Relaxed structures: Mg4Cu5Zn

Films of Mg4Cu5Zn with (110) faces were cut to different thicknesses. Each has the bulk's composition, and bare surfaces. The in-plane lattice was held at the bulk's, and all atoms relaxed.

Mg4Cu5Zn (P4/mmm), relaxed in PBEsol:
{"group": "P4/mmm", "cell": {"a": 3.08, "c": 15.23}, "sites": [["Cu", "1c", 0.5, 0.5, 0], ["Cu", "2h", 0.5, 0.5, 0.206], ["Cu", "2h", 0.5, 0.5, 0.4146], ["Mg", "2g", 0, 0, 0.1029], ["Mg", "2g", 0, 0, 0.3085], ["Zn", "1b", 0, 0, 0.5]]}

The (110) surface of Mg4Cu5Zn (P4/mmm), 4.4 Å film, relaxed in r2SCAN:
20
Lattice="15.2789 0 0 0 4.3696 0 0 0 15.1778" pbc="T T F"
Mg 4.955 2.185 5.998
Mg 10.324 2.185 5.998
Zn 7.639 2.185 6.271
Mg 1.806 2.185 6.43
Mg 13.473 2.185 6.43
Cu 6.352 0 6.769
Cu 8.927 0 6.769
Cu 3.69 0 6.915
Cu 11.589 0 6.915
Cu 0 0 6.964
Cu 0 2.185 8.214
Cu 3.69 2.185 8.262
Cu 11.589 2.185 8.262
Cu 6.352 2.185 8.409
Cu 8.927 2.185 8.409
Mg 1.806 0 8.747
Mg 13.473 0 8.747
Zn 7.639 0 8.907
Mg 4.955 0 9.179
Mg 10.324 0 9.179

The (110) surface of Mg4Cu5Zn (P4/mmm), 4.4 Å film, relaxed in PBEsol:
20
Lattice="15.2301 0 0 0 4.3555 0 0 0 15.1778" pbc="T T F"
Mg 4.94 2.178 5.986
Mg 10.29 2.178 5.986
Zn 7.615 2.178 6.273
Mg 1.8 2.178 6.422
Mg 13.43 2.178 6.422
Cu 6.332 0 6.773
Cu 8.898 0 6.773
Cu 3.687 0 6.922
Cu 11.543 0 6.922
Cu 0 0 6.96
Cu 0 2.178 8.218
Cu 3.687 2.178 8.255
Cu 11.543 2.178 8.255
Cu 6.332 2.178 8.405
Cu 8.898 2.178 8.405
Mg 1.8 0 8.756
Mg 13.43 0 8.756
Zn 7.615 0 8.904
Mg 4.94 0 9.191
Mg 10.29 0 9.191

The (110) surface of Mg4Cu5Zn (P4/mmm), 6.5 Å film, relaxed in r2SCAN:
30
Lattice="15.2789 0 0 0 4.3696 0 0 0 17.3555" pbc="T T F"
Mg 4.755 2.185 6.342
Mg 10.524 2.185 6.342
Mg 1.593 2.185 6.421
Mg 13.686 2.185 6.421
Zn 7.639 2.185 6.505
Cu 3.2 0 6.64
Cu 6.345 0 6.586
Cu 8.934 0 6.586
Cu 12.079 0 6.64
Cu 0 0 6.678
Mg 1.613 0 8.678
Mg 4.762 0 8.678
Zn 7.639 0 8.678
Mg 10.517 0 8.678
Mg 13.666 0 8.678
Cu 0 2.185 8.678
Cu 3.231 2.185 8.678
Cu 6.289 2.185 8.678
Cu 8.99 2.185 8.678
Cu 12.048 2.185 8.678
Cu 0 0 10.677
Cu 3.2 0 10.716
Cu 12.079 0 10.716
Cu 6.345 0 10.77
Cu 8.934 0 10.77
Mg 1.593 2.185 10.934
Zn 7.639 2.185 10.85
Mg 13.686 2.185 10.934
Mg 4.755 2.185 11.014
Mg 10.524 2.185 11.014

The (110) surface of Mg4Cu5Zn (P4/mmm), 6.5 Å film, relaxed in PBEsol:
30
Lattice="15.2301 0 0 0 4.3555 0 0 0 17.3555" pbc="T T F"
Mg 4.744 2.178 6.333
Mg 10.487 2.178 6.333
Mg 1.59 2.178 6.414
Mg 13.64 2.178 6.414
Zn 7.615 2.178 6.506
Cu 3.194 0 6.64
Cu 6.326 0 6.588
Cu 8.904 0 6.588
Cu 12.036 0 6.64
Cu 0 0 6.677
Mg 1.61 0 8.678
Mg 4.751 0 8.678
Zn 7.615 0 8.678
Mg 10.479 0 8.678
Mg 13.62 0 8.678
Cu 0 2.178 8.678
Cu 3.225 2.178 8.678
Cu 6.273 2.178 8.678
Cu 8.957 2.178 8.678
Cu 12.005 2.178 8.678
Cu 0 0 10.679
Cu 3.194 0 10.716
Cu 12.036 0 10.716
Cu 6.326 0 10.768
Cu 8.904 0 10.768
Zn 7.615 2.178 10.85
Mg 1.59 2.178 10.941
Mg 13.64 2.178 10.941
Mg 4.744 2.178 11.022
Mg 10.487 2.178 11.022

The (110) surface of Mg4Cu5Zn (P4/mmm), 8.7 Å film, relaxed in r2SCAN:
40
Lattice="15.2789 0 0 0 4.3696 0 0 0 19.5333" pbc="T T F"
Mg 4.817 2.185 6.139
Mg 10.462 2.185 6.139
Zn 7.639 2.185 6.221
Mg 1.607 2.185 6.319
Mg 13.672 2.185 6.319
Cu 3.264 0 6.719
Cu 6.403 0 6.717
Cu 8.876 0 6.717
Cu 12.015 0 6.719
Cu 0 0 6.816
Cu 3.306 2.185 8.319
Cu 11.973 2.185 8.319
Cu 6.323 2.185 8.367
Cu 8.956 2.185 8.367
Cu 0 2.185 8.453
Mg 1.671 0 8.798
Mg 4.786 0 8.802
Mg 10.493 0 8.802
Mg 13.608 0 8.798
Zn 7.639 0 8.965
Zn 7.639 2.185 10.568
Mg 1.671 2.185 10.736
Mg 4.786 2.185 10.731
Mg 10.493 2.185 10.731
Mg 13.608 2.185 10.736
Cu 0 0 11.08
Cu 3.306 0 11.214
Cu 6.323 0 11.166
Cu 8.956 0 11.166
Cu 11.973 0 11.214
Cu 0 2.185 12.718
Cu 3.264 2.185 12.814
Cu 6.403 2.185 12.816
Cu 8.876 2.185 12.816
Cu 12.015 2.185 12.814
Mg 1.607 0 13.214
Mg 13.672 0 13.214
Zn 7.639 0 13.312
Mg 4.817 0 13.395
Mg 10.462 0 13.395

The (110) surface of Mg4Cu5Zn (P4/mmm), 8.7 Å film, relaxed in PBEsol:
40
Lattice="15.2301 0 0 0 4.3555 0 0 0 19.5333" pbc="T T F"
Mg 4.808 2.178 6.124
Mg 10.422 2.178 6.124
Zn 7.615 2.178 6.228
Mg 1.604 2.178 6.305
Mg 13.626 2.178 6.305
Cu 3.266 0 6.731
Cu 6.381 0 6.73
Cu 8.849 0 6.73
Cu 11.964 0 6.731
Cu 0 0 6.827
Cu 3.303 2.178 8.3
Cu 11.927 2.178 8.3
Cu 0 2.178 8.434
Cu 6.302 2.178 8.364
Cu 8.928 2.178 8.364
Mg 1.668 0 8.804
Mg 4.772 0 8.814
Mg 10.458 0 8.814
Mg 13.563 0 8.804
Zn 7.615 0 8.971
Zn 7.615 2.178 10.562
Mg 1.668 2.178 10.729
Mg 4.772 2.178 10.719
Mg 10.458 2.178 10.719
Mg 13.563 2.178 10.729
Cu 0 0 11.1
Cu 3.303 0 11.233
Cu 6.302 0 11.169
Cu 8.928 0 11.169
Cu 11.927 0 11.233
Cu 0 2.178 12.706
Cu 3.266 2.178 12.802
Cu 6.381 2.178 12.803
Cu 8.849 2.178 12.803
Cu 11.964 2.178 12.802
Mg 1.604 0 13.229
Mg 13.626 0 13.229
Zn 7.615 0 13.305
Mg 4.808 0 13.41
Mg 10.422 0 13.41
